Relaxed surfaces of TlVO3 (P-1)

Miller indices refer to the conventional cell with roughly a = 5.9 Å, b = 7.7 Å, c = 7.8 Å, alpha = 92.6°, beta = 93.7°, gamma = 99.5°. A slab's termination, or an adsorbate's site, needn't be the most stable one. Unless it was free, the lattice is the bulk crystal's, which may come from another functional.

A (001) slab (36 O, 12 Tl and 12 V atoms), relaxed in r2SCAN:
60
Lattice="5.8749 0 0 -1.2669 7.604 0 0 0 38.0582" pbc="T T F"
O 3.118 5.021 7.45
Tl 3.334 2.311 8.029
O 3.108 7.513 8.495
O -0.205 3.252 8.746
V 2.957 5.888 8.8
O 1.372 5.498 9.591
V -0.053 4.461 9.875
O 4.308 5.433 9.934
Tl 0.327 1.004 10.132
O 3.326 1.769 10.964
O 0.165 3.716 11.327
Tl 2.754 4.862 12.408
V 3.364 1.163 12.483
O 1.966 0.063 12.711
O 4.94 0.313 12.696
O 3.278 2.434 13.554
V -0.789 7.35 13.679
O 4.895 5.732 13.904
Tl -0.003 3.372 14.058
O 2.01 5.081 15.044
O 0.564 0.516 15.123
O 2.296 7.526 16.139
Tl 2.523 2.246 16.178
V 2.074 5.921 16.447
O 5.102 3.223 16.668
O 0.565 5.643 17.386
O 3.479 5.403 17.46
Tl 5.586 0.753 17.744
V 5.05 4.55 17.674
O 2.842 1.384 18.843
O 5.102 4.015 19.215
Tl 2.358 4.646 20.314
V 2.894 0.848 20.384
O 3.197 7.599 20.599
O 0.237 7.36 20.673
O 2.841 2.175 21.39
V 4.602 7.082 21.611
Tl -0.454 3.153 21.88
O 4.381 5.477 21.92
O 1.504 4.883 22.936
O 0.059 0.318 23.014
Tl 2.072 2.027 24
O 1.782 7.27 24.155
V 1.591 5.652 24.38
O 4.666 2.965 24.504
O 0.103 5.335 25.348
O 3.004 5.085 25.362
V 4.58 4.236 25.575
Tl 5.19 0.537 25.651
O 1.904 1.682 26.731
O 4.617 3.63 27.094
Tl 1.742 4.395 27.926
O 2.369 7.57 28.124
V 2.121 0.938 28.184
O -0.571 7.504 28.467
O 2.274 2.146 29.312
V 3.72 7.114 29.258
O 3.569 5.489 29.563
Tl 4.609 3.088 30.029
O 4.825 0.378 30.609

A (010) slab (24 O, 8 Tl and 8 V atoms), relaxed in r2SCAN:
40
Lattice="5.8749 0 0 0.5078 7.7781 0 0 0 28.7338" pbc="T T F"
Tl 0.943 1.041 7.288
O 0.755 6.414 7.374
O 0.674 3.902 8.306
V 0.645 5.487 8.716
O 2.923 0.329 8.802
Tl 3.721 2.944 8.913
O 4.937 5.775 9.57
O 5.868 1.187 9.661
O 2.051 5.847 9.804
V 3.531 6.848 9.876
V 0.181 1.723 11.202
O 1.688 2.691 11.38
O 3.738 7.42 11.41
O 4.63 2.785 11.559
O 0.234 0.452 12.241
Tl 5.775 5.702 12.387
V 3.08 3.005 12.469
O 3.039 4.559 12.964
O 3.042 2.044 13.821
Tl 2.792 7.266 13.807
Tl 5.665 1.805 14.927
O 5.415 7.028 14.912
O 5.418 4.513 15.77
Tl 2.681 3.37 16.346
V 5.377 6.067 16.265
O 1.84 0.842 16.493
O 3.827 6.287 17.175
O 4.719 1.652 17.324
O 0.894 6.38 17.353
V 2.401 7.348 17.532
V 4.926 2.223 18.858
O 0.531 3.225 18.929
O 2.081 0.106 19.073
O 3.52 3.297 19.164
Tl 4.735 6.128 19.821
O 5.026 0.965 19.932
V 1.937 3.584 20.018
O 1.908 5.17 20.428
Tl 1.131 0.253 21.446
O 1.827 2.658 21.36

A (1-10) slab (36 O, 12 Tl and 12 V atoms), relaxed in r2SCAN with the first 22 atoms held:
60
Lattice="7.7947 0 0 0.7305 8.8612 0 0 0 30.1174" pbc="T T F"
Tl 2.848 3.754 12.303
Tl 5.642 7.921 12.792
O 8.052 3.683 13.081
O 2.702 6.704 13.175
V 6.719 4.581 13.416
Tl 1.045 1.163 13.932
O 7.153 6.021 14.09
O 6.243 0.867 14.454
O 5.645 3.659 14.522
O 3.725 1.65 14.772
V 2.838 6.627 14.968
V 5.27 2.025 15.15
O 4.382 7.002 15.345
O 2.463 4.993 15.596
O 1.864 7.785 15.664
O 0.954 2.631 16.028
Tl 7.062 7.489 16.186
V 1.388 4.071 16.701
O 5.405 1.948 16.943
O 7.85 4.969 17.036
Tl 2.465 0.731 17.325
Tl 5.259 4.897 17.815
Tl 3.866 7.288 7.751
Tl 3.287 3.383 8.027
O 1.198 4.859 8.12
O 1.36 7.503 8.489
O 3.976 0.573 8.808
V 0.765 6.091 9.088
O 6.787 6.194 9.368
O 5.982 3.504 9.477
O 4.152 5.407 9.614
Tl 6.597 1.034 9.716
O 2.305 2.321 10.131
V 5.684 4.985 10.099
V 3.264 0.947 10.292
O 1.528 5.874 10.742
O 3.101 8.31 10.894
O 4.493 1.292 11.368
V 1.949 7.285 11.688
O 5.815 4.984 11.897
O 8.392 8.129 11.963
O 7.51 0.522 18.155
O 2.292 3.668 18.221
V 6.159 1.367 18.429
O 3.614 7.359 18.749
O 5.007 0.342 19.223
O 6.58 2.777 19.376
V 4.844 7.705 19.825
V 2.424 3.667 20.018
O 5.802 6.331 19.986
Tl 1.51 7.618 20.401
O 3.955 3.245 20.504
O 2.125 5.148 20.64
O 1.32 2.458 20.749
V 7.342 2.561 21.029
O 4.131 8.079 21.309
O 6.748 1.149 21.628
O 6.909 3.793 21.998
Tl 4.82 5.269 22.09
Tl 4.242 1.364 22.366

A (1-10) slab (48 O, 16 Tl and 16 V atoms), relaxed in r2SCAN with the first 22 atoms held:
80
Lattice="7.7947 0 0 0.7305 8.8612 0 0 0 35.1399" pbc="T T F"
V 2.838 6.627 14.968
V 5.27 2.025 15.15
O 4.382 7.002 15.345
O 2.463 4.993 15.596
O 1.864 7.785 15.664
O 0.954 2.631 16.028
Tl 7.062 7.489 16.186
V 1.388 4.071 16.701
O 5.405 1.948 16.943
O 7.85 4.969 17.036
Tl 2.465 0.731 17.325
Tl 5.259 4.897 17.815
O 7.669 0.66 18.104
O 2.32 3.681 18.197
V 6.336 1.557 18.439
Tl 1.393 7.001 18.954
O 6.771 2.997 19.112
O 5.262 0.635 19.544
O 6.591 6.705 19.476
O 4.073 7.488 19.795
V 2.455 3.603 19.99
V 5.617 7.863 20.172
Tl 3.875 7.3 7.64
Tl 3.326 3.363 7.97
O 1.251 4.859 8.098
O 1.407 7.508 8.454
O 4.028 0.513 8.789
V 0.809 6.098 9.055
O 6.83 6.199 9.313
O 5.979 3.523 9.441
O 4.168 5.444 9.484
Tl 6.659 1.053 9.696
V 5.683 5.02 10.024
O 2.383 2.3 10.079
V 3.328 0.915 10.266
O 1.553 5.894 10.717
O 3.134 8.319 10.908
O 4.562 1.267 11.338
V 1.959 7.304 11.676
O 5.741 5.036 11.825
O 8.405 8.162 11.935
Tl 2.872 3.768 12.179
O 7.974 3.607 12.83
Tl 5.723 8.025 12.927
O 2.672 6.702 13.163
V 6.692 4.531 13.286
Tl 0.989 1.297 13.855
O 7.238 5.9 14.014
O 5.638 3.626 14.441
O 6.284 0.861 14.513
O 3.738 1.591 14.792
O 3.987 4.038 20.348
O 1.441 4.767 20.627
O 2.086 2.003 20.699
O 1.217 8.59 21.126
Tl 6.735 4.332 21.285
V 1.033 1.097 21.854
O 5.783 7.787 21.977
Tl 2.732 6.465 22.213
O 7.545 2.022 22.31
Tl 4.852 1.86 22.961
O 7.845 6.328 23.204
O 1.983 0.592 23.315
V 6.497 7.186 23.464
O 3.162 4.362 23.802
O 5.322 6.171 24.232
O 6.902 8.595 24.423
V 4.397 4.713 24.874
V 2.042 0.608 25.116
O 5.342 3.328 25.061
Tl 1.065 4.576 25.444
O 3.556 0.185 25.656
O 1.746 2.106 25.699
O 1.626 8.291 25.827
V 7.646 8.392 26.085
O 3.696 5.116 26.351
O 7.048 6.981 26.686
O 6.473 0.77 27.042
Tl 4.399 2.265 27.17
Tl 4.58 7.19 27.5

A (10-1) slab (36 O, 12 Tl and 12 V atoms), relaxed in r2SCAN with the first 22 atoms held:
60
Lattice="7.7088 0 0 -1.3171 9.3578 0 0 0 29.0296" pbc="T T F"
O 2.608 1.492 12.089
O 3.17 4.975 12.132
V 1.321 0.539 12.548
Tl 5.119 0.483 12.779
O 5.302 6.615 13.094
O 0.604 8.677 13.453
O 0.206 1.477 13.604
O 5.645 3.064 13.578
O 0.323 4.326 13.554
V 7.193 3.042 14.14
Tl 3.171 3.295 14.2
Tl 1.641 6.406 14.83
V 5.328 6.658 14.889
O 4.607 8.224 15.426
O 4.49 5.375 15.476
O -0.832 6.637 15.452
O 4.208 1.024 15.576
O 7.219 3.086 15.936
Tl -0.307 9.218 16.251
V 3.491 9.161 16.482
O 1.642 4.726 16.898
O 2.204 8.208 16.941
Tl 6.485 1.286 7.188
Tl 5.585 5.785 7.292
O 3.367 6.641 8.145
O 6.049 3.422 8.436
O 0.905 0.828 8.565
O 3.748 9.244 8.706
O 6.353 7.665 8.799
V 3.072 7.851 9.211
O 1.317 8.108 9.421
V -0.337 8.779 9.437
Tl 2.503 2.769 9.787
V 6.243 3.432 10.12
O 0.172 3.522 10.547
O 5.505 5.066 10.709
O 5.491 2.136 10.789
O 3.737 7.31 10.845
O -0.789 9.15 11.137
Tl 0.505 5.869 11.511
V 4.413 5.954 11.701
V 0.399 3.746 17.329
Tl 4.307 3.831 17.519
O 5.602 0.551 17.893
O 1.076 2.391 18.185
O -0.679 7.565 18.24
O 7.016 4.635 18.321
O 4.641 6.179 18.482
V 6.278 6.268 18.91
Tl 2.31 6.932 19.242
V 5.149 0.921 19.593
O 3.496 1.593 19.609
V 1.74 1.849 19.819
O 6.168 2.036 20.23
O 1.065 0.456 20.324
O 3.907 8.873 20.464
O 6.473 6.278 20.594
O 1.445 3.06 20.884
Tl 6.937 3.915 21.737
Tl 6.036 8.415 21.842

A (01-1) slab (24 O, 8 Tl and 8 V atoms), relaxed in r2SCAN:
40
Lattice="5.8749 0 0 1.7748 10.5646 0 0 0 25.7593" pbc="T T F"
O 1.258 1.188 7.362
Tl 5.535 3.09 7.742
O 1.951 4.211 8.186
O 3.393 9.432 8.673
V 1.557 0.496 8.813
Tl 5.512 7.655 8.766
O 3.121 1.086 9.508
O 1.97 6.501 9.563
V 2 4.854 9.688
O 0.175 0.996 9.889
V 4.448 0.469 10.518
O 6.348 4.272 10.465
O 3.457 4.297 10.579
O 6.157 9.363 10.56
Tl 2.816 8.273 11.21
O 4.947 6.596 11.254
V 4.932 4.94 11.356
O 4.304 1.018 12.051
Tl 1.186 2.279 12.55
O 5.03 4.425 12.909
O 1.86 6.393 12.851
Tl 5.704 8.539 13.209
O 2.587 9.8 13.708
V 1.958 5.878 14.404
Tl 4.075 2.545 14.55
O 1.944 4.222 14.506
O 0.734 1.455 15.199
O 3.434 6.521 15.18
V 2.442 10.349 15.242
O 6.418 6.546 15.294
O 6.715 9.822 15.87
V 4.891 5.964 16.072
O 4.92 4.318 16.197
O 3.769 9.732 16.251
V 5.334 10.322 16.946
Tl 1.378 3.163 16.994
O 3.497 1.386 17.087
O 4.94 6.607 17.573
Tl 1.356 7.728 18.018
O 5.633 9.63 18.398

A (01-1) slab (36 O, 12 Tl and 12 V atoms), relaxed in r2SCAN:
60
Lattice="5.8749 0 0 1.7748 10.5646 0 0 0 31.3487" pbc="T T F"
O 1.311 1.261 7.307
Tl 5.588 3.151 7.651
O 1.968 4.29 8.169
O 3.389 9.453 8.543
V 1.523 0.508 8.745
Tl 5.456 7.64 8.807
O 3.028 1.086 9.566
O 1.962 6.553 9.589
V 1.967 4.905 9.683
O 5.962 0.973 9.759
O 6.278 4.325 10.388
V 4.406 0.47 10.499
O 3.38 4.311 10.624
O 6.11 9.364 10.583
Tl 2.835 8.372 11.2
O 4.884 6.581 11.345
V 4.887 4.925 11.365
O 4.357 1.057 12.025
Tl 1.239 2.281 12.413
O 5.058 4.334 12.887
O 1.797 6.64 12.865
Tl 5.718 8.519 13.263
O 2.561 9.642 13.786
O 2.032 4.246 14.095
V 1.976 5.877 14.311
Tl 4.102 2.482 14.49
O 0.794 1.433 15.019
O 3.476 6.429 15.128
O 6.446 6.35 15.337
V 2.517 10.348 15.257
O 6.827 9.877 16.012
V 4.881 5.879 16.092
O 3.922 9.798 16.221
O 4.829 4.229 16.33
Tl 1.521 3.18 16.858
V 5.422 10.35 17.037
O 3.592 1.417 17.254
O 4.837 6.585 17.562
Tl 1.68 7.708 18.086
O 0.565 1.329 18.462
O 5.601 9.587 18.484
Tl 4.384 3.381 18.935
O 1.267 4.606 19.323
V 0.737 0.738 19.984
O 2.514 9.646 20.004
Tl 4.564 7.855 20.149
O 2.244 1.351 20.724
V 1.217 5.193 20.85
O 1.288 6.863 20.766
O 5.22 1.337 20.96
O 5.537 4.689 21.59
V 3.656 0.757 21.666
O 2.595 4.577 21.783
O 5.436 9.674 21.76
Tl 1.942 8.587 22.542
V 4.1 5.155 22.603
O 4.009 6.774 22.806
O 3.655 1.372 23.18
Tl 5.91 2.512 23.698
O 4.313 4.402 24.042

A (001) slab (24 O, 8 Tl and 8 V atoms), relaxed in r2SCAN:
40
Lattice="5.8749 0 0 -1.2669 7.604 0 0 0 30.3217" pbc="T T F"
O 3.777 2.571 7.387
Tl 3.299 5.481 8.733
V 3.853 1.837 8.803
O 5.427 0.953 8.943
O 2.469 0.698 8.98
V 0.961 0.379 9.871
O 3.801 3.071 9.961
O -0.508 6.34 10.063
Tl 0.478 3.968 10.193
O 2.49 5.678 11.2
O 1.036 1.15 11.327
O 4.046 0.527 12.289
Tl 2.986 2.844 12.386
O -0.235 3.889 12.639
V 2.58 6.528 12.603
O 4.006 6.019 13.585
O 1.087 6.245 13.56
V -0.307 5.141 13.744
Tl 0.187 1.386 13.891
O 3.362 1.806 15.091
O -0.277 4.474 15.23
Tl 2.898 4.894 16.431
V 3.392 1.139 16.578
O 4.954 0.262 16.737
O 1.997 0.036 16.762
O 3.32 2.391 17.682
V -0.763 7.356 17.719
Tl 0.099 3.437 17.936
O 4.914 5.754 18.033
O 2.048 5.131 18.995
O 0.594 0.603 19.121
Tl 2.607 2.313 20.129
O 2.325 7.545 20.258
O 5.158 3.21 20.361
V 2.124 5.902 20.451
O 0.616 5.583 21.341
O 3.532 5.328 21.378
V 5.106 4.444 21.518
Tl 5.66 0.8 21.589
O 5.183 3.709 22.935

A (110) slab (36 O, 12 Tl and 12 V atoms), relaxed in r2SCAN with the first 24 atoms held:
60
Lattice="7.7947 0 0 -0.035 10.4319 0 0 0 27.5302" pbc="T T F"
Tl 1.735 7.244 11.439
O 6.772 1.698 11.546
O 6.938 7.974 11.718
Tl 4.181 2.428 11.825
O 4.531 9.355 12.129
V 0.31 1.132 12.32
O 0.403 5.156 12.731
O 1.241 2.468 13.1
Tl 5.601 5.579 13.157
O 2.921 4.638 13.399
O 7.67 0.096 13.525
V 1.377 4.173 13.658
V 4.156 9.519 13.872
O 5.692 3.165 14.005
O 2.612 9.054 14.131
O 4.327 0.792 14.43
Tl 7.726 8.113 14.374
O 5.13 8.536 14.8
V 5.258 2.128 15.21
O 1.002 4.337 15.401
Tl 1.387 0.832 15.705
O 6.389 5.718 15.813
O 6.591 1.563 15.984
Tl 3.798 6.449 16.091
O 6.642 8.568 7.03
Tl 4.08 8.188 7.147
O 4.255 5.826 7.984
O 0.599 0.053 8.31
Tl 4.732 2.12 8.373
V 7.385 8.977 8.429
O 0.493 7.743 9.003
O 3.219 10.1 9.108
O 2.289 2.149 9.155
V 1.905 0.538 9.422
V 4.16 5.49 9.598
O 6.008 9.348 9.596
Tl 0.445 4.041 9.714
O 5.072 4.111 9.984
O 2.561 5.249 10.081
O 4.704 7.01 10.517
V 5.557 8.446 11.002
O 1.39 0.316 11.126
O 4.178 2.945 16.405
V 7.771 5.246 16.528
O 0.829 6.682 17.014
O 2.972 8.444 17.45
O 0.461 9.581 17.546
Tl 5.088 9.651 17.816
O 7.32 4.345 17.934
V 1.373 8.202 17.932
V 3.663 2.723 18.108
O 3.279 1.111 18.375
O 2.314 3.592 18.422
O 5.041 5.949 18.527
V 5.943 4.716 19.101
Tl 0.836 1.141 19.157
O 4.969 3.208 19.22
O 1.278 7.867 19.546
Tl 1.453 5.504 20.383
O 6.685 5.125 20.5

A (01-2) slab (48 O, 16 Tl and 16 V atoms), relaxed in r2SCAN:
80
Lattice="5.8749 0 0 3.0417 16.6843 0 0 0 31.2024" pbc="T T F"
O 3.389 10.431 7.298
Tl 6.788 13.352 8.84
V 3.221 10.525 8.874
O 1.3 1.28 9.027
O 7.498 9.756 9.335
O 3.186 12.14 9.32
O 4.573 15.294 9.299
O 4.578 9.624 9.697
Tl 5.583 2.914 9.952
V 1.469 0.034 10.083
V 6.142 9.975 10.465
Tl 2.564 7.428 10.705
O 1.999 3.929 10.778
O 6.153 11.538 11.014
O 2.956 0.241 11.093
O 7.366 14.451 11.139
O 5.895 0.135 11.184
Tl 4.104 13.31 11.328
O 6.404 8.873 11.688
V 7.407 16.026 11.688
V 2.03 3.98 12.409
O 3.079 11.155 12.542
Tl 5.425 6.695 12.651
O 2.079 5.585 12.849
O 6.352 3.232 12.929
O 3.384 8.488 12.857
O 3.449 3.092 13.043
O 7.386 15.982 13.328
Tl 6.95 12.794 13.373
V 3.291 9.951 13.629
V 4.926 3.281 14.039
Tl 1.167 0.377 14.055
O 3.828 13.74 14.323
O 4.805 10.204 14.555
O 1.892 9.989 14.761
O 4.867 4.705 14.857
O 6.101 7.676 14.853
O 5.079 2.012 15.08
Tl 2.876 6.589 15.153
V 6.181 9.303 15.259
V 3.751 13.83 15.944
Tl 7.056 16.543 16.049
O 1.812 4.436 16.123
O 2.024 1.744 16.346
O 3.831 15.457 16.35
O 8.04 13.143 16.442
O 5.127 12.929 16.647
O 6.105 9.392 16.879
Tl 5.724 6.071 17.147
V 1.964 3.168 17.163
V 6.641 13.182 17.573
Tl 2.982 10.339 17.83
O 2.547 7.151 17.875
O 3.442 3.356 18.159
O 6.414 3.217 18.273
O 6.548 14.645 18.345
O 4.811 0.863 18.354
Tl 4.507 16.437 18.552
O 6.853 11.978 18.661
V 4.861 2.468 18.794
V 2.525 7.106 19.515
O 3.528 14.259 19.515
Tl 5.828 9.822 19.874
O 6.87 6.313 20.018
O 3.934 6.207 20.109
O 2.567 8.681 20.063
O 3.779 11.594 20.188
O 4.892 2.52 20.425
Tl 7.368 15.704 20.497
V 3.79 13.157 20.737
V 5.421 6.414 21.12
Tl 1.307 3.534 21.25
O 5.354 13.509 21.506
O 5.36 7.838 21.903
O 6.746 10.993 21.883
O 8.309 13.376 21.867
O 5.591 5.168 22.175
V 6.711 12.608 22.328
Tl 3.144 9.781 22.362
O 6.543 12.701 23.905
